Relaxed structures from a DFT study of cyclo[C(CHC)CHCHCHCHCH] adsorbed on Ru(0001)

They can include metastable forms and reference structures, such as a clean host or a free molecule. Learned potentials proposed many of the starting structures, and made any amorphous part.

A slab (C8H6Ru64), relaxed in rev-vdW-DF2 with the first 32 atoms held:
78
Lattice="10.8425 0 0 -5.4212 9.3898 0 0 0 22.5" pbc="T T F"
Ru 0 1.565 6
Ru 2.711 1.565 6
Ru 5.421 1.565 6
Ru 8.132 1.565 6
Ru -1.355 3.912 6
Ru 1.355 3.912 6
Ru 4.066 3.912 6
Ru 6.777 3.912 6
Ru -2.711 6.26 6
Ru 0 6.26 6
Ru 2.711 6.26 6
Ru 5.421 6.26 6
Ru -4.066 8.607 6
Ru -1.355 8.607 6
Ru 1.355 8.607 6
Ru 4.066 8.607 6
Ru 1.355 0.783 8.138
Ru 4.066 0.783 8.138
Ru 6.777 0.783 8.138
Ru 9.487 0.783 8.138
Ru 0 3.13 8.138
Ru 2.711 3.13 8.138
Ru 5.421 3.13 8.138
Ru 8.132 3.13 8.138
Ru -1.355 5.477 8.138
Ru 1.355 5.477 8.138
Ru 4.066 5.477 8.138
Ru 6.777 5.477 8.138
Ru -2.711 7.825 8.138
Ru 0 7.825 8.138
Ru 2.711 7.825 8.138
Ru 5.421 7.825 8.138
Ru 5.432 6.244 10.239
Ru 1.35 8.602 10.248
Ru 5.429 1.548 10.268
Ru 0.009 1.561 10.268
Ru 2.717 1.558 10.273
Ru 8.139 1.565 10.261
Ru -1.35 3.905 10.269
Ru 1.361 3.908 10.273
Ru 4.083 3.909 10.273
Ru 6.78 3.913 10.284
Ru 2.728 6.247 10.271
Ru -2.718 6.251 10.274
Ru 0.007 6.255 10.268
Ru -4.054 8.607 10.259
Ru -1.341 8.601 10.271
Ru 4.066 8.615 10.271
Ru 1.396 0.797 12.319
Ru 4.046 0.774 12.321
Ru 2.724 3.134 12.331
Ru 5.418 3.088 12.324
Ru 0.022 3.152 12.321
Ru 8.13 3.17 12.333
Ru 1.366 5.431 12.32
Ru -1.374 5.476 12.334
Ru -2.664 7.849 12.322
Ru -0.035 7.795 12.331
Ru 5.447 7.859 12.335
Ru 6.781 0.78 12.369
Ru 9.527 0.832 12.435
Ru 4.003 5.415 12.406
Ru 6.834 5.441 12.438
Ru 2.677 7.791 12.352
C 5.395 6.212 13.628
C 5.358 7.401 14.446
C 7.262 0.642 14.517
C 2.832 7.715 14.498
C 4.175 8.256 14.467
C 1.7 8.6 14.476
C 9.755 0.317 14.579
C 8.617 1.175 14.561
H 0.725 8.174 14.746
H -0.127 0.695 14.941
H 8.742 2.21 14.894
H 2.699 6.691 14.853
H 6.464 1.229 14.98
H 6.23 7.708 15.033

A slab (C8H6Ru64), relaxed in rev-vdW-DF2 with the first 32 atoms held:
78
Lattice="10.8425 0 0 -5.4212 9.3898 0 0 0 22.5" pbc="T T F"
Ru 0 1.565 6
Ru 2.711 1.565 6
Ru 5.421 1.565 6
Ru 8.132 1.565 6
Ru -1.355 3.912 6
Ru 1.355 3.912 6
Ru 4.066 3.912 6
Ru 6.777 3.912 6
Ru -2.711 6.26 6
Ru 0 6.26 6
Ru 2.711 6.26 6
Ru 5.421 6.26 6
Ru -4.066 8.607 6
Ru -1.355 8.607 6
Ru 1.355 8.607 6
Ru 4.066 8.607 6
Ru 1.355 0.783 8.138
Ru 4.066 0.783 8.138
Ru 6.777 0.783 8.138
Ru 9.487 0.783 8.138
Ru 0 3.13 8.138
Ru 2.711 3.13 8.138
Ru 5.421 3.13 8.138
Ru 8.132 3.13 8.138
Ru -1.355 5.477 8.138
Ru 1.355 5.477 8.138
Ru 4.066 5.477 8.138
Ru 6.777 5.477 8.138
Ru -2.711 7.825 8.138
Ru 0 7.825 8.138
Ru 2.711 7.825 8.138
Ru 5.421 7.825 8.138
Ru 5.436 1.556 10.23
Ru 0.022 1.566 10.272
Ru 2.706 1.573 10.254
Ru 8.143 1.56 10.256
Ru -1.346 3.91 10.276
Ru 1.371 3.901 10.281
Ru 4.073 3.906 10.282
Ru 6.784 3.911 10.264
Ru -2.709 6.257 10.273
Ru 0.014 6.255 10.271
Ru 2.712 6.261 10.282
Ru 5.421 6.254 10.273
Ru -4.064 8.606 10.271
Ru -1.35 8.587 10.261
Ru 1.37 8.61 10.254
Ru 4.06 8.601 10.278
Ru 1.326 0.767 12.318
Ru 9.526 0.813 12.322
Ru -0.012 3.135 12.325
Ru 8.181 3.155 12.32
Ru 1.35 5.449 12.329
Ru -1.351 5.48 12.326
Ru 4.053 5.533 12.333
Ru 6.784 5.489 12.322
Ru -2.739 7.778 12.318
Ru 5.402 7.827 12.332
Ru 4.009 0.715 12.351
Ru 6.816 0.886 12.351
Ru 5.472 3.127 12.403
Ru -0.06 7.815 12.379
Ru 2.738 7.795 12.449
Ru 2.702 3.126 12.456
C 1.381 8.7 13.612
C 4.901 0.705 14.4
C 5.667 1.96 14.423
C 0.208 8.779 14.421
C 3.47 0.789 14.498
C 4.998 3.233 14.538
C 2.791 2.083 14.57
C 3.54 3.292 14.584
H 6.692 1.901 14.804
H -2.508 9.296 14.824
H 1.769 2.094 14.955
H 5.547 4.058 14.998
H 3.083 4.19 15.005
H -0.02 8.061 15.219

A slab (C8H6Ru64), relaxed in rev-vdW-DF2 with the first 32 atoms held:
78
Lattice="10.8425 0 0 -5.4212 9.3898 0 0 0 22.5" pbc="T T F"
Ru 0 1.565 6
Ru 2.711 1.565 6
Ru 5.421 1.565 6
Ru 8.132 1.565 6
Ru -1.355 3.912 6
Ru 1.355 3.912 6
Ru 4.066 3.912 6
Ru 6.777 3.912 6
Ru -2.711 6.26 6
Ru 0 6.26 6
Ru 2.711 6.26 6
Ru 5.421 6.26 6
Ru -4.066 8.607 6
Ru -1.355 8.607 6
Ru 1.355 8.607 6
Ru 4.066 8.607 6
Ru 1.355 0.783 8.138
Ru 4.066 0.783 8.138
Ru 6.777 0.783 8.138
Ru 9.487 0.783 8.138
Ru 0 3.13 8.138
Ru 2.711 3.13 8.138
Ru 5.421 3.13 8.138
Ru 8.132 3.13 8.138
Ru -1.355 5.477 8.138
Ru 1.355 5.477 8.138
Ru 4.066 5.477 8.138
Ru 6.777 5.477 8.138
Ru -2.711 7.825 8.138
Ru 0 7.825 8.138
Ru 2.711 7.825 8.138
Ru 5.421 7.825 8.138
Ru 4.067 3.927 10.226
Ru 0.011 1.567 10.276
Ru 2.721 1.564 10.261
Ru 5.43 1.562 10.291
Ru 8.134 1.553 10.27
Ru -1.331 3.931 10.252
Ru 1.361 3.905 10.268
Ru 6.771 3.913 10.257
Ru -2.699 6.254 10.255
Ru 0.006 6.263 10.27
Ru 2.718 6.255 10.279
Ru 5.422 6.257 10.264
Ru -4.056 8.605 10.261
Ru -1.341 8.598 10.27
Ru 1.368 8.602 10.255
Ru 4.067 8.607 10.284
Ru 1.358 0.809 12.324
Ru 4.043 0.778 12.327
Ru 9.534 0.757 12.328
Ru 0.048 3.11 12.32
Ru 2.735 3.129 12.328
Ru 8.184 3.111 12.33
Ru 1.389 5.462 12.322
Ru 4.034 5.467 12.316
Ru 2.722 7.829 12.329
Ru 5.396 7.843 12.329
Ru 0.052 7.859 12.329
Ru 5.4 3.084 12.409
Ru -1.303 5.482 12.423
Ru 6.729 5.486 12.356
Ru -2.7 7.829 12.364
Ru 6.765 0.799 12.462
C 6.75 2.401 13.736
C 7.784 3.065 14.475
C 7.907 4.527 14.481
C 6.744 5.388 14.501
C -3.933 6.817 14.465
C -2.634 7.436 14.517
C -1.614 5.139 14.583
C -1.477 6.56 14.553
H 6.037 7.432 14.73
H 5.799 4.969 14.852
H -0.522 6.995 14.868
H -0.792 4.522 14.955
H -2.546 8.428 14.967
H 8.509 2.494 15.066
